Relaxed structures from a DFT study of the reaction O-H* + Hf(OMe)4 → O-Hf(OMe)3* + MeOH (first ligand exchange) on hydroxylated monoclinic HfO2(-111), with 2.3 terminal OH and 2.3 bridging OH per nm²

They can include metastable forms and reference structures, such as a clean host or a free molecule. Learned potentials proposed many of the starting structures, and made any amorphous part.

A slab (C3H20Hf37O81), relaxed in r2SCAN+rVV10 with the first 45 atoms held:
141
Lattice="11.8704 0 0 -4.9449 11.0328 0 0 0 27.5" pbc="T T F"
H 5.751 0.775 6.004
H 0.148 4.439 6
H 6.411 8.122 6.001
O 6.536 0.742 6.556
O 0.933 4.409 6.553
O 7.196 8.091 6.554
H 7.313 2.317 6.789
H 1.708 5.995 6.787
H -3.897 9.674 6.787
O 7.827 3.063 7.194
O 2.221 6.74 7.193
O -3.384 10.418 7.194
O 10.59 0.437 7.717
O 4.985 4.115 7.717
O -0.62 7.793 7.717
O 4.18 0.523 7.891
O -1.425 4.201 7.891
O 4.84 7.878 7.891
O 1.743 1.992 8.309
Hf 9.5 2.307 8.263
O 8.008 5.67 8.308
Hf 3.895 5.984 8.263
O 2.403 9.348 8.307
Hf -1.71 9.662 8.263
Hf 6.26 0.164 8.485
O 8.253 0.694 8.528
Hf 3.756 2.563 8.468
Hf 0.655 3.841 8.484
O 2.648 4.372 8.528
Hf -1.849 6.241 8.467
Hf 6.92 7.519 8.484
O -2.957 8.05 8.527
Hf 4.416 9.918 8.467
Hf 0.508 0.409 8.787
Hf 6.774 4.087 8.787
Hf 1.168 7.764 8.787
O 5.817 2.115 9.188
O 0.213 5.793 9.187
O 6.478 9.47 9.187
O -0.555 2.245 9.378
O 5.71 5.923 9.378
O 0.105 9.6 9.378
O 8.502 3.201 9.728
O 2.897 6.879 9.728
O -2.708 10.556 9.728
O 3.697 2.759 10.428
O -1.908 6.459 10.438
O 4.363 10.124 10.434
O 6.611 0.143 10.788
O 1.005 3.825 10.785
O 7.287 7.509 10.803
O 0.208 0.293 10.942
O 6.473 3.981 10.937
O 0.864 7.662 10.946
Hf 5.496 1.973 11.286
Hf -0.128 5.664 11.31
Hf 6.156 9.331 11.295
Hf -0.269 2.276 11.536
Hf 6.002 5.963 11.54
O 4.225 0.413 11.623
O -1.387 4.083 11.596
O 4.885 7.771 11.602
Hf 0.391 9.637 11.591
O 9.626 1.675 11.676
Hf 8.51 3.488 11.748
O 4.022 5.364 11.669
Hf 2.902 7.177 11.744
O -1.581 9.033 11.705
Hf -2.688 10.845 11.755
Hf 8.357 0.119 11.985
Hf 2.753 3.807 11.96
Hf -2.822 7.455 12.024
O 1.778 1.787 12.349
O 8.039 5.47 12.362
O 2.433 9.156 12.353
O 7.224 1.943 12.5
O 1.628 5.639 12.496
O -3.966 9.307 12.532
O 4.556 3.008 12.823
O 5.202 10.347 12.847
O -1.069 6.632 12.877
O -0.262 2.562 13.561
O 5.989 6.231 13.571
O 0.38 9.911 13.626
O 8.8 3.489 13.892
O 3.217 7.197 13.902
O 2.426 3.695 14.04
O -2.382 10.893 13.97
O -3.158 7.334 14.149
O 3.084 11.024 14.094
Hf 1.474 1.699 14.488
Hf 7.741 5.346 14.49
Hf 2.119 9.032 14.49
O 5.607 1.437 14.824
Hf 7.62 1.939 14.816
Hf 4.499 3.271 14.766
O 0.006 5.044 14.809
Hf 1.991 5.611 14.788
O 6.264 8.75 14.754
Hf -3.653 9.307 14.778
Hf 5.14 10.566 14.806
Hf -1.096 6.809 14.925
O 0.235 0.106 14.968
Hf -1.268 3.426 15.041
O 6.51 3.795 14.98
Hf 5 7.155 15.027
O 0.919 7.434 14.968
Hf -0.596 10.933 15.146
O 9.689 1.54 15.361
O 4.069 5.267 15.41
O -1.503 8.923 15.43
O 3.259 1.786 15.521
O 9.498 5.219 15.54
O 3.928 9.006 15.563
O 0.429 2.69 16.101
O 6.686 6.389 16.11
O 1.185 10.058 16.094
H 0.957 3.439 16.483
H 7.197 7.117 16.516
H 1.727 10.709 16.572
O 1.771 4.98 16.727
O 7.479 1.653 16.81
O -3.755 8.842 16.775
H 2.605 4.939 17.204
O -1.116 7.017 17.152
O -1.224 10.749 17.24
H 6.684 1.959 17.253
Hf -1.976 8.841 17.499
H 3.564 1.657 17.909
H -0.166 5.333 17.863
H -1.953 5.334 18.027
C -1.045 5.938 18.092
C 3.948 0.694 18.25
H 5.022 0.768 18.456
H -0.95 6.341 19.103
H 3.438 0.404 19.169
O -2.068 8.807 19.429
C -2.118 8.772 20.822
H -1.726 7.822 21.199
H -3.149 8.882 21.173
H -1.519 9.581 21.253

A slab (C3H20Hf37O81), relaxed in r2SCAN+rVV10 with the first 45 atoms held:
141
Lattice="11.8704 0 0 -4.9449 11.0328 0 0 0 27.5" pbc="T T F"
H 5.751 0.775 6.004
H 0.148 4.439 6
H 6.411 8.122 6.001
O 6.536 0.742 6.556
O 0.933 4.409 6.553
O 7.196 8.091 6.554
H 7.313 2.317 6.789
H 1.708 5.995 6.787
H -3.897 9.674 6.787
O 7.827 3.063 7.194
O 2.221 6.74 7.193
O -3.384 10.418 7.194
O 10.59 0.437 7.717
O 4.985 4.115 7.717
O -0.62 7.793 7.717
O 4.18 0.523 7.891
O -1.425 4.201 7.891
O 4.84 7.878 7.891
O 1.743 1.992 8.309
Hf 9.5 2.307 8.263
O 8.008 5.67 8.308
Hf 3.895 5.984 8.263
O 2.403 9.348 8.307
Hf -1.71 9.662 8.263
Hf 6.26 0.164 8.485
O 8.253 0.694 8.528
Hf 3.756 2.563 8.468
Hf 0.655 3.841 8.484
O 2.648 4.372 8.528
Hf -1.849 6.241 8.467
Hf 6.92 7.519 8.484
O -2.957 8.05 8.527
Hf 4.416 9.918 8.467
Hf 0.508 0.409 8.787
Hf 6.774 4.087 8.787
Hf 1.168 7.764 8.787
O 5.817 2.116 9.188
O 0.213 5.793 9.187
O 6.478 9.47 9.187
O -0.556 2.245 9.378
O 5.71 5.923 9.378
O 0.104 9.6 9.378
O 8.502 3.201 9.728
O 2.897 6.879 9.728
O -2.708 10.556 9.728
O 3.696 2.759 10.43
O -1.909 6.455 10.439
O 4.363 10.119 10.433
O 6.608 0.144 10.786
O 1.005 3.825 10.786
O 7.286 7.506 10.804
O 0.209 0.293 10.941
O 6.474 3.981 10.937
O 0.863 7.661 10.946
Hf 5.492 1.974 11.288
Hf -0.127 5.664 11.311
Hf 6.158 9.329 11.294
Hf -0.268 2.275 11.535
Hf 6 5.961 11.541
O 4.222 0.414 11.626
O -1.385 4.082 11.604
O 4.886 7.771 11.608
Hf 0.39 9.636 11.588
O 9.625 1.674 11.668
Hf 8.511 3.486 11.747
O 4.02 5.366 11.667
Hf 2.901 7.18 11.746
O -1.584 9.032 11.701
Hf -2.69 10.845 11.755
Hf 8.358 0.117 11.977
Hf 2.754 3.808 11.963
Hf -2.822 7.454 12.025
O 1.776 1.788 12.351
O 8.038 5.466 12.366
O 2.432 9.158 12.351
O 7.225 1.942 12.498
O 1.628 5.639 12.498
O -3.967 9.305 12.531
O 4.558 3.019 12.828
O 5.209 10.353 12.844
O -1.069 6.634 12.879
O -0.276 2.54 13.564
O 5.985 6.221 13.573
O 0.373 9.901 13.618
O 8.799 3.475 13.892
O 3.213 7.198 13.905
O 2.421 3.693 14.044
O -2.392 10.89 13.969
O -3.164 7.33 14.15
O 3.097 11.03 14.079
Hf 1.474 1.697 14.489
Hf 7.737 5.342 14.492
Hf 2.107 9.037 14.496
O 6.257 8.753 14.748
O 5.601 1.431 14.781
Hf 7.595 1.927 14.804
Hf 4.5 3.267 14.777
O 0.003 5.043 14.809
Hf 1.99 5.61 14.789
Hf -3.656 9.306 14.778
Hf 5.139 10.568 14.802
Hf -1.1 6.81 14.927
O 0.228 0.108 14.977
Hf -1.27 3.427 15.036
O 6.517 3.785 15.004
Hf 4.995 7.156 15.024
O 0.916 7.433 14.971
Hf -0.599 10.929 15.143
O 9.666 1.559 15.433
O 4.067 5.268 15.41
O -1.512 8.919 15.424
O 3.26 1.783 15.518
O 9.494 5.215 15.541
O 3.928 9.015 15.561
O 0.427 2.692 16.102
O 6.684 6.393 16.107
O 1.172 10.065 16.077
H 0.955 3.443 16.479
H 7.195 7.12 16.515
H 1.679 10.787 16.518
O 1.771 4.976 16.727
O 7.33 1.385 16.76
O -3.758 8.851 16.776
H 2.605 4.925 17.201
O -1.12 7.026 17.152
O -1.226 10.752 17.229
H 8.148 1.35 17.263
Hf -1.978 8.854 17.5
H -0.137 5.372 17.885
H -1.926 5.323 18.015
H 5.014 1.104 18.062
H 3.288 1.562 18.054
C -1.036 5.952 18.096
C 3.991 0.739 18.194
H -0.975 6.359 19.108
H 3.881 0.326 19.199
O -2.071 8.815 19.429
C -2.133 8.774 20.821
H -1.663 7.861 21.202
H -3.172 8.794 21.162
H -1.611 9.631 21.258

A slab (C3H20Hf37O81), relaxed in r2SCAN+rVV10 with the first 45 atoms held:
141
Lattice="11.8704 0 0 -4.9449 11.0328 0 0 0 27.5" pbc="T T F"
H 5.751 0.775 6.004
H 0.148 4.439 6
H 6.411 8.122 6.001
O 6.536 0.742 6.556
O 0.933 4.409 6.553
O 7.196 8.091 6.554
H 7.313 2.317 6.789
H 1.708 5.995 6.787
H -3.897 9.674 6.787
O 7.827 3.063 7.194
O 2.221 6.74 7.193
O -3.384 10.418 7.194
O 10.59 0.437 7.717
O 4.985 4.115 7.717
O -0.62 7.793 7.717
O 4.18 0.523 7.891
O -1.425 4.201 7.891
O 4.84 7.878 7.891
O 1.743 1.992 8.309
Hf 9.5 2.307 8.263
O 8.008 5.67 8.308
Hf 3.895 5.984 8.263
O 2.403 9.348 8.307
Hf -1.71 9.662 8.263
Hf 6.26 0.164 8.485
O 8.253 0.694 8.528
Hf 3.756 2.563 8.468
Hf 0.655 3.841 8.484
O 2.648 4.372 8.528
Hf -1.849 6.241 8.467
Hf 6.92 7.519 8.484
O -2.957 8.05 8.527
Hf 4.416 9.918 8.467
Hf 0.508 0.409 8.787
Hf 6.774 4.087 8.787
Hf 1.168 7.764 8.787
O 5.817 2.115 9.188
O 0.213 5.793 9.187
O 6.478 9.47 9.187
O -0.555 2.245 9.378
O 5.71 5.923 9.378
O 0.105 9.6 9.378
O 8.502 3.201 9.728
O 2.897 6.879 9.728
O -2.708 10.556 9.728
O 3.707 2.772 10.429
O -1.911 6.441 10.43
O 4.365 10.133 10.449
O 6.631 0.151 10.805
O 1.005 3.82 10.771
O 7.268 7.517 10.804
O 0.203 0.294 10.942
O 6.474 3.983 10.945
O 0.862 7.656 10.934
Hf 5.51 1.978 11.293
Hf -0.115 5.645 11.284
Hf 6.125 9.347 11.327
Hf -0.273 2.275 11.545
Hf 0.393 9.639 11.529
O 4.222 0.419 11.572
O -1.384 4.09 11.609
Hf 6.005 5.962 11.577
O 4.876 7.761 11.619
O 9.63 1.679 11.706
O 4.026 5.355 11.691
Hf 2.905 7.163 11.746
O -1.594 9.04 11.682
Hf -2.691 10.864 11.73
Hf 8.505 3.512 11.771
Hf 8.391 0.111 12.037
Hf 2.756 3.791 11.965
Hf -2.852 7.456 11.975
O 1.764 1.799 12.335
O 8.034 5.486 12.373
O 2.426 9.142 12.354
O 7.24 1.964 12.518
O 1.619 5.611 12.479
O -3.977 9.313 12.539
O 4.545 2.99 12.839
O -1.055 6.676 12.831
O 5.219 10.29 12.934
O -0.282 2.557 13.573
O 6.001 6.256 13.614
O 0.376 9.939 13.55
O 8.799 3.538 13.943
O 3.144 7.143 13.901
O -2.36 10.915 13.885
O 8.027 0.022 14.112
O 2.412 3.647 14.059
O -3.163 7.364 14.086
Hf 1.47 1.706 14.488
Hf 2.095 9.035 14.466
Hf 7.689 5.427 14.611
O 5.607 1.406 14.746
O -0.02 5.064 14.711
Hf -3.549 9.339 14.68
Hf 7.598 1.949 14.811
Hf 4.492 3.205 14.797
Hf 1.951 5.58 14.772
Hf -1.11 6.879 14.787
O 0.27 0.109 14.888
Hf -1.275 3.478 15.032
O 6.495 3.787 15.034
O 0.886 7.445 15.005
Hf 5.159 10.598 14.993
Hf -0.576 10.859 15.03
Hf 4.877 7.083 15.09
O 6.348 8.732 15.109
O 4.028 5.197 15.359
O -1.525 8.934 15.35
O 3.885 8.998 15.367
O 9.667 1.603 15.463
O 3.264 1.667 15.574
O -2.321 5.36 15.595
O 0.422 2.713 16.092
O 6.804 6.482 16.147
O 1.075 10.069 16.092
H 0.938 3.461 16.494
H 1.601 10.825 16.478
O 7.301 1.314 16.738
O 1.699 5.019 16.721
O -3.542 9.212 16.832
H -2.639 9.019 17.106
H 2.511 4.972 17.233
O 4.669 7.361 17.236
O 5.649 10.118 17.164
H 8.092 1.264 17.28
Hf 6.584 8.186 17.295
H 2.608 7.42 17.501
H 0.162 0.438 17.828
C 3.522 7.848 17.925
H 3.461 8.937 17.859
H 10.357 0.974 17.979
C 11.017 0.107 18.065
H 3.592 7.544 18.972
O 7.014 7.903 19.138
H 6.042 10.772 19.096
C 7.461 7.697 20.443
H 7.842 6.679 20.561
H -3.608 8.4 20.692
H 6.642 7.843 21.154
